Relaxed structures from a DFT study of the ligand transfer Cl* + HCOOH → HCOO* + HCl, which hands HCOO to a top Mg atom (originally bonded to 5 Cl) on MgCl2(10-14)

They can include metastable forms and reference structures, such as a clean host or a free molecule. Learned potentials proposed many of the starting structures, and made any amorphous part.

A slab (CCl48H2Mg24O2), relaxed in r2SCAN+rVV10 with the first 18 atoms held:
77
Lattice="13.0282 0 0 -5.1109 11.9838 0 0 0 25" pbc="T T F"
Cl 9.892 1.832 6.002
Cl 6.869 3.83 6.003
Cl 3.846 5.826 6.003
Cl 0.823 7.823 6.002
Cl -2.2 9.82 6
Cl 7.805 11.818 6
Cl 5.068 1.102 6.438
Cl 2.045 3.099 6.439
Cl -0.978 5.096 6.438
Cl 9.027 7.093 6.437
Cl 6.004 9.091 6.437
Cl 2.981 11.088 6.438
Mg 7.574 1.609 6.532
Mg 4.551 3.606 6.533
Mg 1.528 5.603 6.533
Mg -1.496 7.6 6.531
Mg 8.51 9.597 6.531
Mg 5.486 11.595 6.531
Mg 4.965 0.94 8.917
Mg 1.928 2.931 8.921
Mg -1.091 4.926 8.929
Mg 8.916 6.919 8.92
Mg 5.895 8.928 8.915
Mg 2.874 10.927 8.918
Cl 2.512 0.511 8.962
Cl 7.437 1.393 8.96
Cl -0.526 2.507 8.992
Cl 4.403 3.388 8.958
Cl 9.492 4.497 8.992
Cl 1.38 5.382 8.959
Cl 6.462 6.506 8.963
Cl -1.641 7.378 8.958
Cl 3.443 8.503 8.964
Cl 8.366 9.377 8.955
Cl 0.422 10.501 8.966
Cl 5.344 11.382 8.959
Cl 4.902 0.842 11.432
Cl 1.874 2.835 11.439
Cl 6.943 3.969 11.427
Cl 3.92 5.959 11.434
Cl 8.849 6.839 11.433
Cl 0.906 7.951 11.437
Cl 5.828 8.831 11.432
Cl -2.107 9.944 11.439
Cl 2.81 10.825 11.434
Cl 7.908 11.941 11.421
Mg 2.458 0.419 11.471
Mg -0.59 2.414 11.52
Mg 9.425 4.404 11.519
Cl -1.146 4.841 11.457
Mg 6.399 6.411 11.479
Mg 3.377 8.409 11.477
Mg 0.364 10.407 11.481
Cl 9.992 1.978 11.601
Mg 6.791 3.729 13.842
Mg 7.785 11.717 13.823
Mg 3.774 5.728 13.853
Mg 0.755 7.722 13.854
Mg -2.249 9.72 13.857
Cl 2.364 0.231 13.959
Cl -0.605 2.196 14.013
Cl 9.252 4.332 13.993
Cl 6.258 6.248 13.963
Cl 3.256 8.235 13.97
Cl 0.251 10.224 13.97
Mg 9.863 1.857 14.143
Cl 5.417 11.419 14.229
Cl 7.466 1.493 14.279
Cl 4.473 3.512 14.398
Cl 1.457 5.505 14.395
Cl -1.56 7.501 14.4
Cl 8.46 9.508 14.419
O 10.009 2.037 16.173
H 5.023 11.667 16.249
O 10.019 0.023 17.177
C 9.965 1.325 17.163
H 9.876 1.748 18.168

A slab (CCl48H2Mg24O2), relaxed in r2SCAN+rVV10 with the first 18 atoms held:
77
Lattice="13.0282 0 0 -5.1109 11.9838 0 0 0 25" pbc="T T F"
Cl 9.892 1.832 6.002
Cl 6.869 3.83 6.003
Cl 3.846 5.826 6.003
Cl 0.823 7.823 6.002
Cl -2.2 9.82 6
Cl 7.805 11.818 6
Cl 5.068 1.102 6.438
Cl 2.045 3.099 6.439
Cl -0.978 5.096 6.438
Cl 9.027 7.093 6.437
Cl 6.004 9.091 6.437
Cl 2.981 11.088 6.438
Mg 7.574 1.609 6.532
Mg 4.551 3.606 6.533
Mg 1.528 5.603 6.533
Mg -1.496 7.6 6.531
Mg 8.51 9.597 6.531
Mg 5.486 11.595 6.531
Mg 4.956 0.928 8.919
Mg 1.938 2.939 8.919
Mg -1.083 4.938 8.922
Mg 8.922 6.932 8.918
Mg 5.888 8.92 8.918
Mg 2.868 10.918 8.925
Cl 2.502 0.515 8.966
Cl 7.428 1.386 8.957
Cl -0.515 2.514 8.97
Cl 4.408 3.386 8.957
Cl 9.494 4.509 8.97
Cl 1.386 5.392 8.961
Cl 6.471 6.5 8.965
Cl -1.633 7.387 8.96
Cl 3.431 8.497 8.987
Cl 8.364 9.38 8.955
Cl 0.42 10.486 8.987
Cl 5.339 11.373 8.956
Cl 4.892 0.845 11.428
Cl 9.978 1.96 11.449
Cl 1.873 2.843 11.436
Cl 6.968 3.949 11.442
Cl -1.148 4.839 11.44
Cl 3.948 5.947 11.434
Cl 8.859 6.835 11.436
Cl 5.838 8.828 11.427
Cl -2.128 9.961 11.435
Cl 2.813 10.834 11.446
Cl 7.878 11.955 11.442
Mg 2.442 0.423 11.481
Mg -0.576 2.425 11.483
Mg 9.435 4.418 11.483
Mg 6.41 6.41 11.48
Mg 3.369 8.401 11.507
Mg 0.357 10.391 11.507
Cl 0.919 7.968 11.626
Mg 3.803 5.718 13.848
Mg -2.283 9.739 13.849
Mg 9.84 1.752 13.867
Mg 6.82 3.73 13.861
Mg 7.733 11.733 13.86
Cl 2.302 0.263 13.969
Cl -0.695 2.249 13.975
Cl 9.321 4.24 13.975
Cl 6.318 6.218 13.969
Cl 3.405 8.233 13.977
Cl 0.189 10.358 13.977
Mg 0.806 7.798 14.177
Cl 7.529 1.513 14.438
Cl 4.509 3.496 14.401
Cl 1.505 5.495 14.381
Cl -1.587 7.539 14.383
Cl 8.424 9.516 14.4
Cl 5.415 11.515 14.437
H 2.24 9.972 16.137
O 1.115 8.261 16.174
C 1.724 9.181 16.688
O 1.831 9.328 17.991
H 1.354 8.597 18.418

A slab (CCl48H2Mg24O2), relaxed in r2SCAN+rVV10 with the first 18 atoms held:
77
Lattice="13.0282 0 0 -5.1109 11.9838 0 0 0 25" pbc="T T F"
Cl 9.892 1.832 6.002
Cl 6.869 3.83 6.003
Cl 3.846 5.826 6.003
Cl 0.823 7.823 6.002
Cl -2.2 9.82 6
Cl 7.805 11.818 6
Cl 5.068 1.102 6.438
Cl 2.045 3.099 6.439
Cl -0.978 5.096 6.438
Cl 9.027 7.093 6.437
Cl 6.004 9.091 6.437
Cl 2.981 11.088 6.438
Mg 7.574 1.609 6.532
Mg 4.551 3.606 6.533
Mg 1.528 5.603 6.533
Mg -1.496 7.6 6.531
Mg 8.51 9.597 6.531
Mg 5.486 11.595 6.531
Mg 4.958 0.928 8.92
Mg 1.937 2.939 8.918
Mg -1.084 4.936 8.92
Mg 8.92 6.931 8.916
Mg 5.887 8.921 8.919
Mg 2.869 10.918 8.927
Cl 2.503 0.515 8.964
Cl 7.429 1.386 8.958
Cl -0.515 2.513 8.967
Cl 4.408 3.385 8.957
Cl 9.492 4.508 8.966
Cl 1.385 5.391 8.96
Cl 6.47 6.502 8.964
Cl -1.635 7.385 8.959
Cl 3.434 8.5 8.99
Cl 8.363 9.379 8.955
Cl 0.421 10.489 8.988
Cl 5.34 11.374 8.957
Cl 4.891 0.843 11.435
Cl 9.977 1.959 11.437
Cl 1.871 2.841 11.435
Cl 6.964 3.949 11.433
Cl -1.151 4.836 11.437
Cl 3.945 5.949 11.427
Cl 8.856 6.832 11.434
Cl 5.838 8.828 11.434
Cl -2.128 9.961 11.422
Cl 7.88 11.951 11.438
Mg 2.442 0.422 11.477
Mg -0.578 2.422 11.481
Mg 9.433 4.415 11.479
Mg 6.407 6.408 11.478
Mg 3.373 8.405 11.516
Mg 0.358 10.393 11.513
Cl 2.812 10.835 11.452
Cl 0.921 7.968 11.584
Mg 6.809 3.72 13.849
Mg 3.79 5.715 13.838
Mg -2.28 9.722 13.828
Mg 9.825 1.727 13.851
Mg 7.734 11.722 13.854
Cl 2.304 0.253 13.962
Cl -0.704 2.244 13.973
Cl 9.313 4.228 13.971
Cl 6.308 6.212 13.964
Cl 3.362 8.214 13.992
Cl 0.181 10.309 13.992
Mg 0.825 7.816 14.112
Cl 1.472 5.467 14.317
Cl -1.606 7.483 14.285
Cl 7.512 1.504 14.406
Cl 4.495 3.495 14.395
Cl 8.438 9.508 14.418
Cl 5.419 11.498 14.407
O 0.947 8.079 16.169
H -0.307 6.566 16.733
C 0.346 7.406 16.985
O 0.411 7.621 18.282
H 0.996 8.382 18.432

A slab (CCl47HMg24O2), relaxed in r2SCAN+rVV10 with the first 18 atoms held:
75
Lattice="13.0282 0 0 -5.1109 11.9838 0 0 0 25" pbc="T T F"
Cl 9.892 1.832 6.002
Cl 6.869 3.83 6.003
Cl 3.846 5.826 6.003
Cl 0.823 7.823 6.002
Cl -2.2 9.82 6
Cl 7.805 11.818 6
Cl 5.068 1.102 6.438
Cl 2.045 3.099 6.439
Cl -0.978 5.096 6.438
Cl 9.027 7.093 6.437
Cl 6.004 9.091 6.437
Cl 2.981 11.088 6.438
Mg 7.574 1.609 6.532
Mg 4.551 3.606 6.533
Mg 1.528 5.603 6.533
Mg -1.496 7.6 6.531
Mg 8.51 9.597 6.531
Mg 5.486 11.595 6.531
Mg 4.956 0.937 8.918
Mg 1.925 2.92 8.927
Mg -1.095 4.916 8.927
Mg 8.919 6.925 8.918
Cl 3.448 8.509 8.948
Mg 5.901 8.938 8.913
Mg 2.88 10.934 8.913
Cl 2.498 0.504 8.984
Cl 7.435 1.397 8.958
Cl -0.53 2.487 9.009
Cl 4.399 3.384 8.957
Cl 9.486 4.494 8.984
Cl 1.375 5.371 8.96
Cl 6.465 6.518 8.959
Cl -1.639 7.374 8.955
Cl 8.37 9.386 8.957
Cl 0.432 10.503 8.96
Cl 5.352 11.39 8.96
Cl 4.906 0.847 11.427
Cl 1.874 2.827 11.447
Cl 6.946 3.995 11.417
Cl -1.161 4.832 11.446
Cl 3.928 5.961 11.423
Cl 8.856 6.845 11.426
Cl 0.915 7.951 11.423
Cl 5.823 8.845 11.427
Cl -2.077 9.956 11.417
Cl 2.825 10.825 11.428
Mg 2.453 0.413 11.507
Mg -0.592 2.394 11.532
Mg 9.419 4.418 11.507
Mg 6.404 6.433 11.472
Mg 3.375 8.399 11.453
Mg 0.378 10.414 11.473
Cl 9.959 1.965 11.605
Cl 7.902 11.931 11.605
Mg 6.739 3.769 13.827
Mg 3.773 5.748 13.846
Mg 0.78 7.725 13.846
Mg -2.203 9.678 13.828
Cl 2.49 0.23 14.027
Cl -0.677 2.265 13.972
Cl 9.237 4.38 14.026
Cl 6.255 6.266 13.957
Cl 3.277 8.251 13.951
Cl 0.283 10.212 13.957
Mg 9.781 1.99 14.1
Mg 7.994 11.777 14.1
Cl 7.418 1.541 14.174
Cl 8.509 9.427 14.173
Cl 4.441 3.532 14.391
Cl 1.467 5.511 14.378
Cl -1.52 7.47 14.392
O 10.107 0.898 15.661
O 6.863 11.649 15.661
C 10.978 0.188 16.212
H 5.739 11.979 17.287
